Relaxed crystal structures

DySBr (Pmmn), relaxed in r2SCAN+D4:
{"group": "Pmmn", "origin": 2, "cell": {"a": 4.055, "b": 5.348, "c": 8.172}, "sites": [["Dy", "2a", 0.25, 0.25, 0.1393], ["S", "2b", 0.25, 0.75, 0.0855], ["Br", "2b", 0.25, 0.75, 0.6233]]}

DyOBr (P4/nmm), relaxed in r2SCAN+D4:
{"group": "P4/nmm", "origin": 2, "cell": {"a": 3.819, "c": 8.352}, "sites": [["Dy", "2c", 0.25, 0.25, 0.1354], ["O", "2a", 0.75, 0.25, 0], ["Br", "2c", 0.25, 0.25, 0.6693]]}

NdOBr (P4/nmm), relaxed in r2SCAN+D4:
{"group": "P4/nmm", "origin": 2, "cell": {"a": 4.036, "c": 7.706}, "sites": [["Nd", "2c", 0.25, 0.25, 0.1539], ["O", "2a", 0.75, 0.25, 0], ["Br", "2c", 0.25, 0.25, 0.6455]]}

NdOBr (P4/nmm), relaxed in r2SCAN+rVV10:
{"group": "P4/nmm", "origin": 2, "cell": {"a": 4.054, "c": 7.447}, "sites": [["Nd", "2c", 0.25, 0.25, 0.1583], ["O", "2a", 0.75, 0.25, 0], ["Br", "2c", 0.25, 0.25, 0.6393]]}

LaOBr (P4/nmm), relaxed in r2SCAN+D4:
{"group": "P4/nmm", "origin": 2, "cell": {"a": 4.143, "c": 7.495}, "sites": [["La", "2c", 0.25, 0.25, 0.1597], ["O", "2a", 0.75, 0.25, 0], ["Br", "2c", 0.25, 0.25, 0.6391]]}

GeBrF (Aem2), relaxed in r2SCAN+D4:
{"group": "Aem2", "cell": {"a": 7.751, "b": 5.575, "c": 6.44}, "sites": [["Ge", "4c", 0.1628, 0.25, 0], ["Br", "4c", 0.3299, 0.25, 0.3261], ["F", "4a", 0, 0, 0.1173]]}

NdSBr (P21/c), relaxed in r2SCAN+D4:
{"group": "P2_1/c", "cell": {"a": 6.992, "b": 7.089, "c": 6.951, "beta": 99.38}, "sites": [["Nd", "4e", 0.3181, 0.0354, 0.2105], ["S", "4e", 0.4465, 0.7594, 0.492], ["Br", "4e", 0.084, 0.3826, 0.2893]]}
